Relaxed surfaces of Al2GeO5 (Pnnm)

Miller indices refer to the conventional cell with roughly a = 7.9 Å, b = 8.0 Å, c = 5.7 Å. A slab's termination, or an adsorbate's site, needn't be the most stable one. Unless it was free, the lattice is the bulk crystal's, which may come from another functional.

A (110) slab with OH added as an adsorbate (16 Al, 8 Ge, 1 H and 41 O atoms, net moment 1 μB), relaxed in r2SCAN with the first 51 atoms held:
66
Lattice="5.6642 0 0 0 11.3016 0 0 0 26.9093" pbc="T T F"
O 1.418 0.317 5.871
O 4.246 0.317 5.871
Ge 0 10.916 6.509
O 0 9.15 6.565
Al 2.832 0.879 6.663
O 2.832 2.567 7.287
Al 0 8.436 8.124
O 0 0.09 8.303
O 2.832 0.214 8.349
O 0 6.696 8.712
O 2.832 6.712 8.92
O 1.385 9.216 8.939
O 4.28 9.216 8.939
Ge 2.832 2.615 8.997
O 2.832 4.401 9.38
Al 1.383 5.606 9.425
Al 4.281 5.606 9.425
Ge 2.832 8.418 9.395
Al 1.432 11.214 9.445
Al 4.233 11.214 9.445
O 0 4.412 9.665
O 1.424 1.935 9.881
O 4.24 1.935 9.881
Al 0 2.758 10.62
O 0 10.801 10.645
O 2.832 10.854 10.701
O 2.832 8.34 11.119
O 1.42 6.13 11.252
O 4.244 6.13 11.252
Ge 0 5.494 12.092
O 0 3.785 12.152
Al 2.832 6.857 12.226
Al 2.832 9.852 12.183
O 0 1.622 12.257
Ge 0 11.214 12.318
O 1.42 10.578 13.157
O 4.244 10.578 13.157
O 2.832 8.369 13.291
O 2.832 5.854 13.709
Al 0 2.648 13.789
O 0 5.907 13.765
O 1.424 3.472 14.528
O 4.24 3.472 14.528
O 0 0.995 14.744
O 2.832 1.006 15.03
Al 1.432 5.494 14.964
Al 4.233 5.494 14.964
Ge 2.832 8.29 15.014
Al 1.383 11.102 14.984
Al 4.281 11.102 14.984
Ge 2.832 2.791 15.413
O 4.274 7.439 15.49
O 1.361 7.517 15.503
O 2.843 9.998 15.472
O 0.026 10.023 15.637
O 0.002 5.246 16.115
O 2.824 5.167 16.076
Al 5.581 8.343 16.385
O 2.911 2.802 17.126
Al 2.858 4.467 17.739
O 4.505 8.975 17.766
Ge 0.042 5.619 17.888
O 0.352 7.39 17.871
H 3.898 8.419 18.269
O 1.407 4.87 18.575
O 4.211 5.157 18.557

A (110) slab with OH added as an adsorbate (16 Al, 8 Ge, 1 H and 41 O atoms, net moment 1 μB), relaxed in r2SCAN with the first 51 atoms held:
66
Lattice="5.6642 0 0 0 11.3016 0 0 0 26.9093" pbc="T T F"
O 1.418 0.317 5.871
O 4.246 0.317 5.871
Ge 0 10.916 6.509
O 0 9.15 6.565
Al 2.832 0.879 6.663
O 2.832 2.567 7.287
Al 0 8.436 8.124
O 0 0.09 8.303
O 2.832 0.214 8.349
O 0 6.696 8.712
O 2.832 6.712 8.92
O 1.385 9.216 8.939
O 4.28 9.216 8.939
Ge 2.832 2.615 8.997
O 2.832 4.401 9.38
Al 1.383 5.606 9.425
Al 4.281 5.606 9.425
Ge 2.832 8.418 9.395
Al 1.432 11.214 9.445
Al 4.233 11.214 9.445
O 0 4.412 9.665
O 1.424 1.935 9.881
O 4.24 1.935 9.881
Al 0 2.758 10.62
O 0 10.801 10.645
O 2.832 10.854 10.701
O 2.832 8.34 11.119
O 1.42 6.13 11.252
O 4.244 6.13 11.252
Ge 0 5.494 12.092
O 0 3.785 12.152
Al 2.832 6.857 12.226
Al 2.832 9.852 12.183
O 0 1.622 12.257
Ge 0 11.214 12.318
O 1.42 10.578 13.157
O 4.244 10.578 13.157
O 2.832 8.369 13.291
O 2.832 5.854 13.709
Al 0 2.648 13.789
O 0 5.907 13.765
O 1.424 3.472 14.528
O 4.24 3.472 14.528
O 0 0.995 14.744
O 2.832 1.006 15.03
Al 1.432 5.494 14.964
Al 4.233 5.494 14.964
Ge 2.832 8.29 15.014
Al 1.383 11.102 14.984
Al 4.281 11.102 14.984
Ge 2.832 2.791 15.413
O 1.414 7.432 15.476
O 4.264 7.454 15.482
O 2.833 9.984 15.481
O 0.055 9.917 15.562
O 2.832 5.117 16.056
O 0 5.292 16.106
Al 0.017 8.244 16.242
O 4.59 0.528 16.914
O 2.946 2.787 17.142
H 4.02 1.291 17.213
Al 2.864 4.505 17.755
O 0.032 7.541 17.819
Ge 0.021 5.78 17.889
O 1.425 5.032 18.523
O 4.267 5.085 18.545

A (110) slab with OH added as an adsorbate (16 Al, 8 Ge, 1 H and 41 O atoms, net moment 1 μB), relaxed in r2SCAN with the first 51 atoms held:
66
Lattice="5.6642 0 0 0 11.3016 0 0 0 26.9093" pbc="T T F"
O 1.418 0.317 5.871
O 4.246 0.317 5.871
Ge 0 10.916 6.509
O 0 9.15 6.565
Al 2.832 0.879 6.663
O 2.832 2.567 7.287
Al 0 8.436 8.124
O 0 0.09 8.303
O 2.832 0.214 8.349
O 0 6.696 8.712
O 2.832 6.712 8.92
O 1.385 9.216 8.939
O 4.28 9.216 8.939
Ge 2.832 2.615 8.997
O 2.832 4.401 9.38
Al 1.383 5.606 9.425
Al 4.281 5.606 9.425
Ge 2.832 8.418 9.395
Al 1.432 11.214 9.445
Al 4.233 11.214 9.445
O 0 4.412 9.665
O 1.424 1.935 9.881
O 4.24 1.935 9.881
Al 0 2.758 10.62
O 0 10.801 10.645
O 2.832 10.854 10.701
O 2.832 8.34 11.119
O 1.42 6.13 11.252
O 4.244 6.13 11.252
Ge 0 5.494 12.092
O 0 3.785 12.152
Al 2.832 6.857 12.226
Al 2.832 9.852 12.183
O 0 1.622 12.257
Ge 0 11.214 12.318
O 1.42 10.578 13.157
O 4.244 10.578 13.157
O 2.832 8.369 13.291
O 2.832 5.854 13.709
Al 0 2.648 13.789
O 0 5.907 13.765
O 1.424 3.472 14.528
O 4.24 3.472 14.528
O 0 0.995 14.744
O 2.832 1.006 15.03
Al 1.432 5.494 14.964
Al 4.233 5.494 14.964
Ge 2.832 8.29 15.014
Al 1.383 11.102 14.984
Al 4.281 11.102 14.984
Ge 2.832 2.791 15.413
O 4.282 7.447 15.473
O 1.363 7.518 15.513
O 2.843 10 15.467
O 0.029 10.027 15.646
O 0.001 5.246 16.114
O 2.826 5.162 16.076
Al 5.583 8.335 16.383
O 2.889 2.793 17.126
Al 2.851 4.461 17.739
O 4.366 8.849 17.708
Ge 0.028 5.603 17.892
O 0.293 7.379 17.89
O 1.408 4.878 18.575
O 4.226 5.075 18.571
H 4.699 9.173 18.553

A (110) slab (16 Al, 8 Ge and 40 O atoms), relaxed in HSE06+D4 with the first 51 atoms held:
64
Lattice="5.6642 0 0 0 11.3016 0 0 0 26.9093" pbc="T T F"
O 1.418 0.317 5.871
O 4.246 0.317 5.871
Ge 0 10.916 6.509
O 0 9.15 6.565
Al 2.832 0.879 6.663
O 2.832 2.567 7.287
Al 0 8.436 8.124
O 0 0.09 8.303
O 2.832 0.214 8.349
O 0 6.696 8.712
O 2.832 6.712 8.92
O 1.385 9.216 8.939
O 4.28 9.216 8.939
Ge 2.832 2.615 8.997
O 2.832 4.401 9.38
Al 1.383 5.606 9.425
Al 4.281 5.606 9.425
Ge 2.832 8.418 9.395
Al 1.432 11.214 9.445
Al 4.233 11.214 9.445
O 0 4.412 9.665
O 1.424 1.935 9.881
O 4.24 1.935 9.881
Al 0 2.758 10.62
O 0 10.801 10.645
O 2.832 10.854 10.701
O 2.832 8.34 11.119
O 1.42 6.13 11.252
O 4.244 6.13 11.252
Ge 0 5.494 12.092
O 0 3.785 12.152
Al 2.832 6.857 12.226
Al 2.832 9.852 12.183
O 0 1.622 12.257
Ge 0 11.214 12.318
O 1.42 10.578 13.157
O 4.244 10.578 13.157
O 2.832 8.369 13.291
O 2.832 5.854 13.709
Al 0 2.648 13.789
O 0 5.907 13.765
O 1.424 3.472 14.528
O 4.24 3.472 14.528
O 0 0.995 14.744
O 2.832 1.006 15.03
Al 1.432 5.494 14.964
Al 4.233 5.494 14.964
Ge 2.832 8.29 15.014
Al 1.383 11.102 14.984
Al 4.281 11.102 14.984
Ge 2.832 2.791 15.413
O 1.388 7.491 15.463
O 4.276 7.491 15.463
O 2.832 9.994 15.485
O 0 10.009 15.687
O 2.832 5.188 16.052
O 0 5.317 16.1
Al 0 8.268 16.266
O 2.832 2.844 17.118
Al 2.832 4.53 17.737
O 0 7.557 17.823
Ge 0 5.793 17.885
O 1.418 5.094 18.521
O 4.246 5.094 18.521

A (110) slab with OH added as an adsorbate (16 Al, 8 Ge, 1 H and 41 O atoms, net moment 1 μB), relaxed in HSE06+D4 with the first 51 atoms held:
66
Lattice="5.6642 0 0 0 11.3016 0 0 0 26.9093" pbc="T T F"
O 1.418 0.317 5.871
O 4.246 0.317 5.871
Ge 0 10.916 6.509
O 0 9.15 6.565
Al 2.832 0.879 6.663
O 2.832 2.567 7.287
Al 0 8.436 8.124
O 0 0.09 8.303
O 2.832 0.214 8.349
O 0 6.696 8.712
O 2.832 6.712 8.92
O 1.385 9.216 8.939
O 4.28 9.216 8.939
Ge 2.832 2.615 8.997
O 2.832 4.401 9.38
Al 1.383 5.606 9.425
Al 4.281 5.606 9.425
Ge 2.832 8.418 9.395
Al 1.432 11.214 9.445
Al 4.233 11.214 9.445
O 0 4.412 9.665
O 1.424 1.935 9.881
O 4.24 1.935 9.881
Al 0 2.758 10.62
O 0 10.801 10.645
O 2.832 10.854 10.701
O 2.832 8.34 11.119
O 1.42 6.13 11.252
O 4.244 6.13 11.252
Ge 0 5.494 12.092
O 0 3.785 12.152
Al 2.832 6.857 12.226
Al 2.832 9.852 12.183
O 0 1.622 12.257
Ge 0 11.214 12.318
O 1.42 10.578 13.157
O 4.244 10.578 13.157
O 2.832 8.369 13.291
O 2.832 5.854 13.709
Al 0 2.648 13.789
O 0 5.907 13.765
O 1.424 3.472 14.528
O 4.24 3.472 14.528
O 0 0.995 14.744
O 2.832 1.006 15.03
Al 1.432 5.494 14.964
Al 4.233 5.494 14.964
Ge 2.832 8.29 15.014
Al 1.383 11.102 14.984
Al 4.281 11.102 14.984
Ge 2.832 2.791 15.413
O 4.282 7.45 15.458
O 1.366 7.52 15.503
O 2.843 9.999 15.463
O 0.027 10.029 15.642
O 2.826 5.166 16.067
O 0.001 5.256 16.107
Al 5.587 8.33 16.354
O 2.888 2.804 17.121
Al 2.849 4.47 17.729
O 4.371 8.811 17.7
Ge 0.027 5.615 17.877
O 0.286 7.392 17.869
O 4.225 5.09 18.547
H 4.699 9.147 18.539
O 1.405 4.889 18.553
